Relaxed point defects in Y2Si2O7 (Fd-3m)

Each is one defect in a periodic cell, named by the atoms that it adds and removes. Nearby atoms may have rearranged, and its site needn't be the most stable one. Unless it was free, the lattice is the bulk crystal's, which may come from another functional.

One O vacancy (O55Si16Y16, charge +2), loosely relaxed in r2SCAN:
87
Lattice="0 9.614 0 -9.614 0 0 0 0 9.614" pbc="T T T"
Y -9.607 0.003 0.002
Si -2.4 2.391 0.01
Y -4.8 4.79 0.003
O -1.209 3.603 0.677
O -5.978 8.497 0.671
O -8.336 1.201 1.2
O -1.733 1.2 1.2
O -3.65 3.027 1.23
O -8.408 4.145 1.194
O -6.533 6.007 1.2
O -3.601 6.008 1.2
O -0.664 6.008 1.2
O -8.408 7.87 1.206
O -3.65 8.987 1.169
O -5.978 3.517 1.729
O -1.21 8.412 1.723
Si -2.401 0.01 2.39
Y -9.609 2.398 2.398
Si -7.223 4.815 2.415
Y -2.359 4.856 2.416
Y -4.803 7.225 2.397
Si -0.014 7.197 2.401
Y -7.363 9.518 2.496
Si -4.722 2.589 2.588
O -3.651 1.23 3.026
O -8.416 6.009 3.071
O -5.978 1.729 3.516
O -1.21 0.678 3.602
O -7.872 3.599 3.599
O -1.196 3.599 3.601
O -5.997 5.457 3.594
O -1.207 6.549 3.597
O -8.973 8.403 3.612
O -6.013 8.41 3.605
O -3.075 8.437 3.577
O -4.085 3.675 3.674
O -8.408 1.194 4.144
O -3.609 6.032 4.145
Y -4.801 0.004 4.788
Si -0.014 0 4.817
Si -7.223 2.416 4.815
Y -9.612 4.81 4.809
Si -4.798 4.84 4.84
Y -7.19 7.195 4.82
Si -2.412 7.211 4.803
Y -2.36 2.417 4.857
O -5.997 3.595 5.457
O -1.207 8.417 5.465
O -6.533 1.2 6.007
O -3.602 1.201 6.006
O -0.665 1.2 6.006
O -8.416 3.073 6.009
O -3.609 4.146 6.032
O -8.408 6.008 6.006
O -5.482 6.008 6.007
O -1.731 6.007 6.007
O -3.609 7.869 5.982
O -8.416 8.943 6.005
O -1.208 3.598 6.549
O -5.997 8.42 6.556
Y -4.801 2.397 7.225
Si -0.014 2.401 7.196
Y -7.189 4.82 7.194
Si -2.412 4.804 7.211
Y -9.612 7.205 7.204
Si -4.797 7.175 7.174
Si -7.223 9.599 7.2
Y -2.36 9.599 7.157
O -8.408 1.207 7.869
O -3.609 5.983 7.868
O -4.085 8.341 8.339
O -1.21 1.723 8.411
O -8.973 3.613 8.401
O -6.013 3.604 8.411
O -3.075 3.578 8.436
O -1.207 5.466 8.417
O -5.997 6.557 8.419
O -7.873 8.415 8.415
O -1.196 8.415 8.416
O -5.979 0.671 8.496
O -8.416 6.006 8.942
O -3.651 1.17 8.987
Si -4.723 9.426 9.425
Y -7.364 2.496 9.52
Si -0.014 4.818 9.613
Si -7.223 7.2 9.598
Y -2.361 7.159 9.599

One O vacancy (O55Si16Y16, charge +1, atomic moments summing to 0.4 μB), loosely relaxed in r2SCAN:
87
Lattice="0 9.614 0 -9.614 0 0 0 0 9.614" pbc="T T T"
Si -2.403 2.396 0.004
Y -4.803 4.8 0.002
O -1.204 3.603 0.67
O -5.998 8.443 0.669
O -8.376 1.201 1.198
O -1.733 1.2 1.2
O -3.624 3.056 1.212
O -8.411 4.141 1.198
O -6.54 6.007 1.2
O -3.6 6.008 1.199
O -0.666 6.007 1.2
O -8.411 7.873 1.202
O -3.624 8.96 1.187
O -5.998 3.572 1.732
O -1.205 8.412 1.73
Si -2.403 0.005 2.395
Y 0 2.4 2.399
Si -7.217 4.812 2.41
Y -2.38 4.828 2.41
Y -4.803 7.215 2.397
Si -0.006 7.205 2.401
Si -4.767 2.506 2.505
Y -7.284 9.562 2.452
O -3.624 1.213 3.054
O -8.414 6.009 3.069
O -1.205 0.67 3.602
O -5.998 1.732 3.57
O -7.878 3.603 3.602
O -4.117 3.636 3.635
O -1.198 3.602 3.604
O -6.004 5.469 3.602
O -1.203 6.545 3.599
O -8.952 8.413 3.601
O -6.005 8.409 3.607
O -3.072 8.422 3.592
O -8.411 1.198 4.141
O -3.606 6.018 4.143
Y -4.802 0.005 4.8
Si -0.006 -0.001 4.809
Si -7.217 2.41 4.811
Y -2.38 2.41 4.829
Y -9.612 4.811 4.81
Si -4.803 4.821 4.82
Y -7.197 7.206 4.809
Si -2.405 7.21 4.804
O -6.004 3.603 5.467
O -1.203 8.415 5.469
O -6.541 1.2 6.007
O -3.6 1.202 6.007
O -0.665 1.2 6.007
O -8.414 3.069 6.008
O -3.606 4.145 6.017
O -8.404 6.008 6.008
O -5.475 6.007 6.007
O -1.734 6.007 6.007
O -3.606 7.871 5.996
O -8.414 8.945 6.006
O -1.203 3.599 6.544
O -6.004 8.412 6.546
Y -4.804 2.399 7.215
Si -0.006 2.401 7.204
Y -7.196 4.807 7.208
Si -2.404 4.804 7.21
Y -9.613 7.205 7.205
Si -4.803 7.194 7.193
Si -7.217 9.605 7.202
Y -2.38 9.604 7.186
O -8.41 1.202 7.872
O -3.606 5.997 7.87
O -5.998 0.669 8.442
O -1.205 1.73 8.411
O -8.952 3.602 8.412
O -6.004 3.605 8.41
O -3.071 3.593 8.421
O -1.203 5.47 8.415
O -6.003 6.547 8.411
O -7.878 8.412 8.411
O -4.117 8.38 8.378
O -1.199 8.411 8.412
O -8.414 6.006 8.945
O -3.624 1.188 8.959
Si -4.767 9.509 9.508
Y -0.001 0 9.613
Y -7.282 2.454 9.561
Si -0.006 4.81 9.613
Si -7.217 7.203 9.604
Y -2.38 7.187 9.603

One Y vacancy (O56Si16Y15, charge -3), loosely relaxed in r2SCAN:
87
Lattice="0 9.614 0 -9.614 0 0 0 0 9.614" pbc="T T T"
Y -4.803 4.81 0.001
Y -2.268 7.346 0.078
O -1.217 3.62 0.656
O -5.993 8.396 0.655
O -8.55 1.062 1.06
O -5.496 1.188 1.183
O -3.636 3.096 1.197
O -8.426 4.118 1.183
O -6.517 5.977 1.197
O -3.569 6.044 1.173
O -0.656 5.996 1.217
O -3.617 8.958 1.217
O -1.847 1.262 1.258
O -8.352 7.767 1.258
O -6.019 3.595 1.741
O -1.259 8.355 1.847
Y -0.077 2.27 2.266
Y -7.343 9.536 2.267
Si -2.389 0.002 2.388
Si -4.84 2.396 2.393
Si -7.217 4.773 2.392
Y -2.399 4.81 2.397
Si -9.612 7.225 2.388
Y -4.805 7.214 2.396
O -3.636 1.201 3.092
O -8.412 5.977 3.093
O -1.218 0.659 3.616
O -6.019 1.744 3.59
O -7.87 3.594 3.59
O -4.139 3.61 3.606
O -1.175 3.573 3.571
O -6.003 5.475 3.606
O -1.198 6.519 3.636
O -8.954 8.396 3.616
O -6.039 8.439 3.571
O -3.094 8.415 3.636
O -8.426 1.187 4.114
O -3.607 6.006 4.138
Si -9.612 0.001 4.804
Y -4.805 0.002 4.806
Si -7.217 2.396 4.769
Y -2.401 2.399 4.806
Y -9.612 4.808 4.805
Si -4.805 4.808 4.804
Y -7.212 7.215 4.804
Si -2.393 7.22 4.84
O -6.003 3.61 5.471
O -1.184 8.429 5.495
O -6.517 1.201 5.973
O -3.569 1.175 6.038
O -0.656 1.221 5.993
O -8.413 3.097 5.973
O -3.607 4.142 6.003
O -8.437 6.044 6.037
O -5.471 6.006 6.003
O -1.741 6.022 6.019
O -3.592 7.871 6.019
O -8.392 8.957 5.992
O -1.198 3.64 6.516
O -5.974 8.415 6.516
Si -7.222 0.001 7.221
Si -9.612 2.392 7.22
Y -4.802 2.398 7.208
Y -7.213 4.81 7.21
Si -2.393 4.843 7.217
Si -4.77 7.22 7.217
Y -2.267 0.082 7.342
Y -9.533 7.345 7.342
O -8.351 1.262 7.761
O -3.592 6.022 7.868
O -5.993 0.659 8.391
O -1.258 1.85 8.351
O -8.954 3.62 8.392
O -6.039 3.573 8.436
O -3.094 3.639 8.412
O -1.184 5.499 8.426
O -5.975 6.519 8.412
O -7.763 8.355 8.35
O -4.114 8.429 8.426
O -1.06 8.552 8.55
O -3.617 1.221 8.954
O -8.393 5.996 8.954
Y -7.345 2.268 9.533
Si -4.805 0.001 9.611
Si -2.389 2.392 9.612
Si -9.612 4.808 9.611
Si -7.222 7.225 9.611

One Y vacancy (O56Si16Y15, charge -2, atomic moments summing to 0.9 μB), loosely relaxed in r2SCAN:
87
Lattice="0 9.614 0 -9.614 0 0 0 0 9.614" pbc="T T T"
Y -2.273 7.341 0.064
O -1.219 3.618 0.655
O -5.995 8.394 0.655
O -8.555 1.059 1.056
O -5.496 1.19 1.185
O -3.631 3.089 1.199
O -8.424 4.118 1.185
O -6.524 5.982 1.199
O -3.571 6.042 1.171
O -0.655 5.999 1.22
O -3.614 8.958 1.22
O -1.85 1.261 1.256
O -8.352 7.764 1.255
O -6.018 3.595 1.74
O -1.254 8.36 1.847
Y -0.062 2.281 2.278
Y -7.333 9.551 2.278
Si -2.403 0.002 2.404
Si -4.841 2.395 2.398
Si -7.218 4.772 2.398
Y -2.398 4.809 2.401
Si -9.611 7.21 2.404
Y -4.805 7.216 2.401
O -3.633 1.201 3.088
O -8.412 5.981 3.088
O -1.221 0.659 3.614
O -6.02 1.74 3.592
O -7.874 3.593 3.592
O -4.14 3.607 3.604
O -1.175 3.575 3.571
O -6.006 5.473 3.604
O -1.2 6.527 3.63
O -8.954 8.393 3.614
O -6.038 8.439 3.571
O -3.086 8.413 3.63
O -8.426 1.187 4.114
O -3.606 6.007 4.138
Si -9.612 0.001 4.804
Y -4.806 0 4.804
Si -7.216 2.397 4.769
Y -2.399 2.404 4.803
Si -4.805 4.808 4.805
Y -0.001 4.806 4.803
Y -7.208 7.215 4.802
Si -2.394 7.219 4.839
O -6.005 3.609 5.471
O -1.184 8.429 5.494
O -6.524 1.203 5.979
O -3.572 1.178 6.037
O -0.657 1.224 5.995
O -8.411 3.09 5.979
O -3.604 4.143 6.004
O -8.435 6.041 6.037
O -5.471 6.009 6.004
O -1.736 6.023 6.017
O -3.59 7.877 6.017
O -8.39 8.956 5.995
O -1.198 3.636 6.522
O -5.978 8.415 6.521
Si -7.207 0 7.205
Y -4.808 2.402 7.21
Si 0.001 2.406 7.205
Y -7.21 4.805 7.211
Si -2.392 4.845 7.211
Si -4.769 7.221 7.211
Y -2.276 0.064 7.332
Y -9.55 7.337 7.333
O -8.357 1.256 7.762
O -3.592 6.021 7.869
O -5.996 0.658 8.389
O -1.258 1.852 8.354
O -8.955 3.618 8.389
O -6.038 3.574 8.44
O -3.086 3.634 8.41
O -1.186 5.499 8.424
O -5.979 6.528 8.41
O -7.761 8.355 8.353
O -4.115 8.427 8.424
O -1.054 8.559 8.554
O -3.615 1.223 8.953
O -8.391 5.998 8.953
Y -7.337 2.277 9.543
Si -4.805 0.001 9.611
Si -2.401 2.404 9.612
Si -9.612 4.808 9.611
Y -4.806 4.808 9.612
Si -7.21 7.213 9.612

One Si vacancy (O56Si15Y16, charge -4), loosely relaxed in r2SCAN:
87
Lattice="0 9.614 0 -9.614 0 0 0 0 9.614" pbc="T T T"
Si -4.806 0 0
Y 0 -0.001 -0.001
Si -2.411 2.412 0.001
Si -9.613 4.807 0
Si -7.201 7.202 0
Y -2.412 7.202 0.007
O -1.18 3.588 0.681
O -6.025 8.432 0.681
O -3.626 3.032 1.126
O -6.581 5.987 1.125
O -8.408 1.204 1.204
O -5.474 1.195 1.196
O -1.728 1.198 1.199
O -8.417 4.139 1.196
O -3.609 6.004 1.189
O -0.679 6.026 1.182
O -8.415 7.885 1.199
O -3.587 8.933 1.182
O -6.015 3.598 1.718
O -1.198 8.415 1.73
Si -2.411 0 2.412
Si -4.773 2.396 2.396
Y -0.007 2.413 2.414
Si -7.217 4.84 2.396
Si -9.613 7.202 2.412
Y -7.199 9.605 2.414
Y -2.523 4.805 2.528
Y -4.808 7.089 2.529
O -3.625 1.125 3.032
O -8.488 5.988 3.032
O -4.01 3.458 3.457
O -6.156 5.604 3.459
O -1.18 0.68 3.588
O -6.014 1.716 3.599
O -7.897 3.599 3.598
O -1.187 3.61 3.611
O -1.124 6.582 3.627
O -8.933 8.433 3.588
O -6.004 8.424 3.611
O -3.031 8.489 3.627
O -3.457 6.155 4.009
O -8.417 1.196 4.139
Si -9.613 0 4.807
Si -7.217 2.396 4.841
Y -2.523 2.53 4.804
Y 0 4.806 4.807
Y -7.086 7.089 4.805
Si -2.396 7.217 4.773
Y -4.808 9.611 4.805
O -1.195 8.418 5.474
O -6.155 3.458 5.605
O -6.581 1.125 5.988
O -3.609 1.191 6.002
O -0.679 1.181 6.026
O -8.488 3.033 5.988
O -8.422 6.004 6.003
O -1.714 6.015 6.016
O -3.598 7.898 6.016
O -8.431 8.933 6.026
O -3.457 4.009 6.156
O -5.605 6.157 6.156
O -1.125 3.627 6.583
O -5.987 8.488 6.583
Y -4.808 2.528 7.092
Y -7.085 4.807 7.089
Si -7.201 0 7.202
Y -2.41 0.007 7.202
Si -9.613 2.412 7.202
Si -2.396 4.773 7.218
Y -9.606 7.201 7.201
Si -4.839 7.217 7.218
O -8.414 1.199 7.884
O -3.598 6.015 7.897
O -6.026 0.68 8.433
O -1.197 1.73 8.415
O -8.933 3.588 8.432
O -6.004 3.61 8.426
O -1.195 5.474 8.418
O -7.883 8.415 8.415
O -4.139 8.418 8.418
O -1.204 8.408 8.41
O -3.031 3.627 8.489
O -5.986 6.582 8.489
O -3.587 1.181 8.934
O -8.432 6.026 8.934
Y -7.2 2.414 9.606
Y -4.807 4.806 9.613

One Si vacancy (O56Si15Y16, charge -3, atomic moments summing to 0.9 μB), loosely relaxed in r2SCAN:
87
Lattice="0 9.614 0 -9.614 0 0 0 0 9.614" pbc="T T T"
Y -9.613 0 0.001
Si -4.806 0 0
Si -2.407 2.408 0.001
Y -4.804 4.807 0.001
Si 0.001 4.807 0
Si -7.205 7.206 0
Y -2.408 7.205 0.011
O -1.185 3.591 0.679
O -6.021 8.428 0.678
O -3.622 3.039 1.135
O -6.573 5.992 1.135
O -8.411 1.203 1.201
O -5.476 1.196 1.196
O -1.729 1.199 1.2
O -8.417 4.137 1.196
O -3.607 6.006 1.19
O -0.678 6.022 1.186
O -8.414 7.883 1.199
O -3.59 8.935 1.186
O -6.015 3.598 1.724
O -1.198 8.415 1.731
Si -2.408 -0.001 2.408
Si -4.787 2.389 2.391
Y -0.008 2.408 2.408
Si -7.224 4.825 2.391
Si 0 7.206 2.408
Y -7.205 9.606 2.407
Y -2.505 4.807 2.504
Y -4.804 7.109 2.504
O -3.622 1.133 3.038
O -8.48 5.991 3.038
O -4.009 3.458 3.462
O -6.155 5.604 3.463
O -1.185 0.679 3.592
O -6.015 1.721 3.597
O -7.893 3.598 3.597
O -1.19 3.608 3.61
O -1.134 6.575 3.622
O -8.935 8.429 3.591
O -6.005 8.424 3.609
O -3.037 8.479 3.623
O -3.462 6.151 4.014
O -8.417 1.196 4.137
Y -4.805 0.001 4.807
Si 0.001 0 4.807
Si -7.222 2.391 4.827
Y -2.502 2.501 4.809
Y -9.612 4.807 4.809
Y -7.117 7.115 4.806
Si -2.39 7.223 4.787
O -1.195 8.418 5.477
O -6.149 3.462 5.6
O -6.575 1.135 5.992
O -3.607 1.189 6.005
O -0.678 1.186 6.023
O -8.479 3.037 5.991
O -8.423 6.006 6.005
O -1.72 6.016 6.017
O -3.597 7.893 6.017
O -8.428 8.935 6.023
O -3.457 4.01 6.153
O -5.602 6.156 6.15
O -1.131 3.623 6.576
O -5.991 8.48 6.575
Y -4.804 2.504 7.108
Y -7.111 4.805 7.108
Si -7.204 0 7.206
Y -2.408 0.01 7.206
Si -9.612 2.408 7.206
Si -2.388 4.787 7.223
Y -9.604 7.204 7.206
Si -4.823 7.225 7.224
O -8.414 1.198 7.883
O -3.597 6.015 7.89
O -6.021 0.679 8.428
O -1.198 1.73 8.415
O -8.934 3.591 8.429
O -6.004 3.608 8.425
O -1.195 5.477 8.418
O -7.883 8.415 8.415
O -4.136 8.418 8.418
O -1.202 8.411 8.413
O -3.038 3.623 8.48
O -5.991 6.574 8.477
O -3.591 1.186 8.936
O -8.427 6.022 8.936
Y -7.205 2.408 9.604

One Si vacancy (O56Si15Y16, charge -5, atomic moments summing to 0.8 μB), loosely relaxed in r2SCAN:
87
Lattice="0 9.614 0 -9.614 0 0 0 0 9.614" pbc="T T T"
Y -9.611 0.002 0.003
Si -4.806 0 0
Si -2.411 2.412 0
Y -4.805 4.808 0.001
Si 0.001 4.807 0
Si -7.201 7.202 0
Y -2.415 7.198 0.021
O -1.176 3.584 0.675
O -6.029 8.437 0.675
O -3.625 3.03 1.126
O -6.583 5.987 1.127
O -8.409 1.203 1.187
O -5.471 1.196 1.19
O -1.727 1.197 1.199
O -8.417 4.141 1.191
O -3.606 6.007 1.188
O -0.678 6.027 1.186
O -8.416 7.885 1.199
O -3.585 8.935 1.186
O -6.023 3.59 1.702
O -1.199 8.414 1.731
Y -7.199 0 2.409
Si -2.409 0.002 2.416
Y -9.613 2.413 2.409
Si -4.778 2.395 2.39
Si -7.218 4.835 2.39
Si -9.611 7.204 2.416
Y -2.543 4.816 2.56
Y -4.797 7.069 2.56
O -3.626 1.129 3.03
O -8.484 5.987 3.03
O -4.04 3.464 3.453
O -6.15 5.574 3.454
O -1.18 0.675 3.587
O -6.027 1.709 3.58
O -7.905 3.586 3.58
O -1.179 3.589 3.596
O -1.127 6.583 3.63
O -8.938 8.433 3.587
O -6.024 8.433 3.596
O -3.03 8.486 3.63
O -8.419 1.194 4.136
O -3.457 6.156 4.052
Y -4.806 0 4.807
Si 0.001 0 4.807
Si -7.22 2.393 4.825
Y -2.557 2.556 4.808
Y -9.612 4.808 4.809
Y -7.059 7.057 4.808
Si -2.392 7.221 4.789
O -1.193 8.419 5.479
O -6.155 3.458 5.561
O -6.582 1.128 5.984
O -3.588 1.179 6.018
O -0.674 1.18 6.028
O -8.485 3.031 5.984
O -8.433 6.025 6.018
O -1.708 6.028 6.035
O -3.585 7.905 6.035
O -8.433 8.939 6.028
O -3.462 4.041 6.161
O -5.572 6.151 6.16
O -1.128 3.627 6.584
O -5.986 8.485 6.584
Y -4.813 2.542 7.052
Y -7.07 4.8 7.051
Y -2.415 0.002 7.204
Si -0.001 2.41 7.199
Si -2.394 4.778 7.224
Y -9.61 7.197 7.203
Si -4.834 7.219 7.224
Si -7.203 9.612 7.199
O -8.414 1.199 7.882
O -3.589 6.024 7.911
O -6.026 0.679 8.429
O -1.196 1.727 8.415
O -8.934 3.586 8.429
O -6.007 3.607 8.427
O -1.195 5.473 8.424
O -7.886 8.417 8.415
O -4.139 8.418 8.424
O -1.202 8.41 8.429
O -3.03 3.626 8.488
O -5.986 6.583 8.488
O -3.583 1.177 8.939
O -8.436 6.03 8.94
Y -7.201 2.412 9.596

One interstitial O atom (O57Si16Y16, charge -2), loosely relaxed in r2SCAN:
89
Lattice="0 9.614 0 -9.614 0 0 0 0 9.614" pbc="T T T"
Y -9.569 0.043 0.002
Y -7.196 2.418 0.023
Si -2.41 2.408 0.007
Si -0.011 4.824 0.008
Si -7.206 7.202 0.007
Si -4.791 9.603 0.006
Y -4.753 4.859 0.131
O -1.221 3.618 0.658
O -5.995 8.393 0.657
O -3.355 6.251 0.961
O -8.396 1.216 1.241
O -5.474 1.156 1.209
O -1.712 1.204 1.19
O -3.615 2.976 1.211
O -8.457 4.139 1.209
O -6.637 5.998 1.211
O -0.63 6.046 1.163
O -8.409 7.901 1.189
O -3.568 8.982 1.162
O -1.174 8.439 1.72
O -6.196 3.417 1.788
O -4.602 5.014 2.194
Si -4.837 2.379 2.433
Y -0.028 2.432 2.398
Si -7.234 4.777 2.433
Y -2.538 4.856 2.353
Y -4.755 7.078 2.351
Si -0.011 7.202 2.385
Y -7.181 9.584 2.399
Si -2.41 9.602 2.386
O -3.613 1.156 3.07
O -8.457 6 3.07
O -1.209 0.668 3.601
O -6.041 1.668 3.638
O -7.946 3.571 3.638
O -1.262 3.636 3.573
O -1.221 6.551 3.591
O -8.945 8.404 3.601
O -5.975 8.351 3.572
O -3.062 8.392 3.591
O -4.189 3.419 3.79
O -6.195 5.423 3.792
O -8.431 1.182 4.155
O -3.615 5.997 4.234
Si -7.238 2.375 4.835
Y -2.428 2.415 4.793
Si -4.837 4.777 4.831
Y -0.028 4.81 4.777
Y -7.196 7.185 4.791
Si -2.411 7.202 4.802
Y -4.803 9.584 4.778
Si -0.004 9.609 4.798
O -6.041 3.571 5.541
O -1.198 8.414 5.451
O -6.559 1.181 6.028
O -3.647 1.217 5.994
O -0.675 1.201 6.008
O -8.431 3.054 6.028
O -8.396 5.967 5.994
O -1.712 6.019 6.005
O -3.594 7.901 6.005
O -8.412 8.938 6.008
O -3.613 4.139 6.053
O -5.474 6 6.053
O -1.209 3.608 6.541
O -6.005 8.404 6.541
Y -2.402 0.045 7.165
Y -4.806 2.433 7.241
Si -0.004 2.412 7.215
Y -7.18 4.806 7.241
Si -2.41 4.823 7.221
Y -9.569 7.21 7.168
Si -4.791 7.203 7.22
Si -7.202 9.609 7.214
O -3.567 6.047 7.841
O -8.413 1.2 7.885
O -1.057 8.556 8.269
O -6.005 0.669 8.419
O -1.199 1.758 8.409
O -8.945 3.609 8.42
O -3.061 3.619 8.431
O -1.173 5.488 8.383
O -5.995 6.552 8.431
O -7.855 8.414 8.409
O -4.126 8.441 8.382
O -5.974 3.639 8.475
O -3.594 1.204 8.922
O -8.409 6.019 8.922
Y -2.274 7.347 9.471

One interstitial O atom (O57Si16Y16, charge -1, atomic moments summing to 0.9 μB), relaxed in r2SCAN:
89
Lattice="0 9.614 0 -9.614 0 0 0 0 9.614" pbc="T T T"
Y -7.195 2.418 0.027
Si -2.414 2.398 0.01
Y -4.768 4.845 0.027
Si -0.007 4.814 0.002
Si -7.215 7.199 0.01
Si -4.799 9.606 0.002
O -1.215 3.612 0.664
O -6.001 8.398 0.664
O -3.419 6.193 1.016
O -8.399 1.214 1.228
O -5.479 1.168 1.21
O -1.718 1.196 1.196
O -3.609 2.989 1.206
O -8.446 4.134 1.21
O -6.625 6.004 1.205
O -0.644 6.03 1.179
O -8.418 7.895 1.196
O -3.584 8.969 1.179
O -1.188 8.425 1.727
O -6.126 3.487 1.777
O -4.532 5.082 2.127
Si -4.823 2.368 2.42
Y -0.02 2.408 2.409
Si -7.245 4.79 2.42
Y -2.432 4.844 2.364
Y -4.768 7.181 2.364
Si -0.008 7.207 2.395
Y -7.205 9.593 2.409
Si -2.406 9.606 2.395
O -3.614 1.167 3.075
O -8.446 5.999 3.075
O -1.209 0.665 3.605
O -6.032 1.687 3.628
O -7.927 3.581 3.628
O -1.233 3.621 3.589
O -1.215 6.545 3.597
O -8.949 8.404 3.605
O -5.992 8.38 3.589
O -3.068 8.398 3.597
O -4.18 3.487 3.722
O -6.126 5.432 3.722
O -8.427 1.186 4.153
O -3.609 6.003 4.221
Si -7.229 2.384 4.826
Y -2.43 2.418 4.791
Si -4.824 4.79 4.841
Y -0.02 4.8 4.802
Y -7.195 7.183 4.791
Si -2.414 7.199 4.811
Y -4.813 9.593 4.802
Si -0.006 9.607 4.804
O -6.032 3.581 5.523
O -1.202 8.411 5.46
O -6.557 1.186 6.024
O -3.632 1.214 5.995
O -0.675 1.199 6.01
O -8.427 3.056 6.024
O -3.614 4.134 6.042
O -8.399 5.981 5.995
O -5.479 5.999 6.042
O -1.718 6.014 6.014
O -3.599 7.895 6.014
O -8.414 8.938 6.01
O -1.209 3.605 6.545
O -6.009 8.404 6.545
Y -2.399 0.034 7.176
Y -4.813 2.407 7.23
Si -0.006 2.405 7.216
Y -7.206 4.8 7.23
Si -2.406 4.814 7.218
Y -9.58 7.214 7.176
Si -4.8 7.207 7.217
Si -7.208 9.607 7.216
O -8.414 1.199 7.885
O -3.583 6.03 7.854
O -1.102 8.511 8.313
O -6.009 0.665 8.42
O -1.202 1.749 8.413
O -8.948 3.604 8.42
O -5.992 3.621 8.444
O -3.068 3.612 8.426
O -1.188 5.482 8.398
O -6.001 6.545 8.426
O -7.864 8.411 8.413
O -4.131 8.425 8.398
O -3.599 1.196 8.928
O -8.418 6.014 8.928
Y -2.301 7.314 9.509
Y -9.58 0.033 9.61

One interstitial Y atom (O56Si16Y17, charge +3), loosely relaxed in r2SCAN:
89
Lattice="0 9.614 0 -9.614 0 0 0 0 9.614" pbc="T T T"
Y -4.852 4.838 0.006
Y -0.001 9.587 0.002
Si -7.254 7.263 0.056
O -1.242 3.592 0.549
O -6.001 8.472 0.705
O -3.567 3.032 0.928
O -8.575 4.122 1.017
O -0.678 6.021 1.121
O -3.56 8.912 1.124
O -8.41 1.201 1.206
O -5.394 1.242 1.232
O -1.732 1.194 1.166
O -3.622 6.004 1.219
O -6.636 6.089 1.241
O -8.423 7.931 1.192
O -6.165 3.812 1.675
O -1.163 8.4 1.707
Si -4.268 2.119 2.094
Si -7.553 4.872 2.055
Y -2.269 4.838 2.293
Y -4.779 7.326 2.349
Y -0.066 2.362 2.361
Si -9.56 7.261 2.354
Si -2.318 9.517 2.366
Y -7.19 0.094 2.474
O -3.557 0.959 3.01
O -8.375 6.087 2.966
O -3.848 3.278 3.233
O -7.937 3.81 3.424
O -1.019 6.564 3.55
O -1.188 0.649 3.575
O -1.188 3.602 3.575
O -8.938 8.447 3.606
O -2.976 8.358 3.566
O -6.017 8.456 3.605
O -6.144 1.641 3.875
Y -5.745 3.838 3.859
O -5.582 5.953 4.045
O -3.243 5.988 4.007
O -8.49 1.17 4.214
Si -2.172 7.206 4.645
Y -2.36 2.379 4.786
Y -9.585 4.77 4.78
Y -7.294 7.31 4.821
Si -0.049 9.587 4.814
Y -4.82 9.522 4.889
Si -7.349 2.037 5.155
Si -4.359 5.893 5.256
O -1.258 8.421 5.455
O -6.306 3.303 5.792
O -3.824 7.473 5.797
O -3.673 4.428 5.904
O -0.734 1.149 6.013
O -3.631 1.221 5.986
O -8.582 2.947 5.97
O -8.395 5.983 5.983
O -1.661 6.044 5.981
O -8.49 8.896 6.057
O -6.6 0.957 6.157
O -5.59 5.977 6.387
O -1.282 3.59 6.476
O -6.052 8.351 6.655
Y -2.373 0.061 7.232
Si -0.07 2.373 7.187
Si -2.405 4.82 7.171
Y -0.02 7.177 7.201
Y -4.841 2.379 7.267
Y -7.299 4.764 7.279
Si -7.264 9.519 7.324
Si -4.958 7.208 7.44
O -8.453 1.167 7.904
O -3.613 6.048 7.944
O -9.025 3.584 8.325
O -3.088 3.583 8.258
O -1.241 5.463 8.346
O -1.226 1.711 8.353
O -4.149 8.429 8.358
O -1.214 8.411 8.387
O -6.029 0.653 8.494
O -6.023 3.605 8.459
O -7.904 8.398 8.467
O -6.042 6.585 8.608
O -3.59 1.161 8.892
O -8.467 6.011 8.921
Si -2.366 2.404 9.462
Si -0.09 4.808 9.487
Y -7.255 2.381 9.567
Y -2.409 7.187 9.571
Si -4.795 9.585 9.58

One interstitial Y atom (O56Si16Y17, charge +4, atomic moments summing to 0.9 μB), loosely relaxed in r2SCAN:
89
Lattice="0 9.614 0 -9.614 0 0 0 0 9.614" pbc="T T T"
Y -4.824 4.831 0.018
Y -9.612 9.581 0.013
Si -7.246 7.287 0.067
O -1.231 3.597 0.539
O -5.997 8.482 0.703
O -3.554 3.04 0.941
O -8.563 4.128 0.992
O -0.677 6.023 1.131
O -3.56 8.917 1.126
O -8.401 1.206 1.199
O -1.731 1.199 1.172
O -5.391 1.255 1.239
O -3.614 6.01 1.219
O -6.638 6.103 1.232
O -8.416 7.944 1.205
O -6.161 3.837 1.692
O -1.164 8.398 1.712
Si -7.551 4.88 2.043
Si -4.254 2.114 2.102
Y -0.065 2.359 2.349
Y -2.276 4.839 2.292
Y -4.772 7.319 2.349
Y -7.178 0.068 2.429
Si -9.566 7.26 2.356
Si -2.317 9.515 2.373
O -3.548 0.956 3.019
O -8.376 6.076 2.966
O -3.873 3.278 3.245
O -7.958 3.785 3.403
O -1.188 0.642 3.582
O -1.186 3.6 3.575
O -1.019 6.56 3.558
O -8.939 8.426 3.609
O -2.978 8.353 3.572
O -6.016 8.454 3.609
O -6.121 1.635 3.891
Y -5.783 3.834 3.869
O -5.59 5.938 4.038
O -3.245 5.981 4.005
O -8.488 1.129 4.169
Y -9.57 4.806 4.742
Si -2.18 7.198 4.652
Y -2.362 2.386 4.79
Y -7.288 7.304 4.829
Si -0.052 9.562 4.798
Y -4.784 9.487 4.891
Si -7.346 1.942 5.084
Si -4.365 5.875 5.244
O -1.261 8.42 5.462
O -6.535 3.336 5.817
O -3.817 7.46 5.794
O -8.607 2.851 5.89
O -3.705 4.397 5.899
O -3.636 1.229 5.991
O -0.704 1.164 6.007
O -8.395 5.968 5.995
O -1.669 6.029 5.978
O -8.485 8.899 6.054
O -6.591 0.952 6.153
O -5.584 5.984 6.385
O -1.263 3.575 6.482
O -6.038 8.351 6.654
Y -2.378 0.07 7.243
Si -0.076 2.362 7.236
Si -2.405 4.821 7.175
Y -0.038 7.188 7.183
Y -4.856 2.368 7.278
Si -7.258 9.515 7.323
Y -7.254 4.937 7.402
Si -4.936 7.211 7.436
O -8.449 1.178 7.905
O -3.611 6.044 7.945
O -8.995 3.604 8.281
O -3.081 3.578 8.256
O -1.238 5.465 8.347
O -1.222 1.712 8.368
O -4.14 8.432 8.357
O -1.212 8.42 8.387
O -6.026 0.661 8.492
O -6.013 3.619 8.453
O -7.901 8.404 8.468
O -6.036 6.595 8.609
O -3.596 1.174 8.889
O -8.486 6.048 8.939
Si -2.365 2.412 9.469
Si -0.097 4.826 9.491
Y -7.247 2.384 9.561
Y -2.406 7.194 9.581
Si -4.788 9.587 9.58
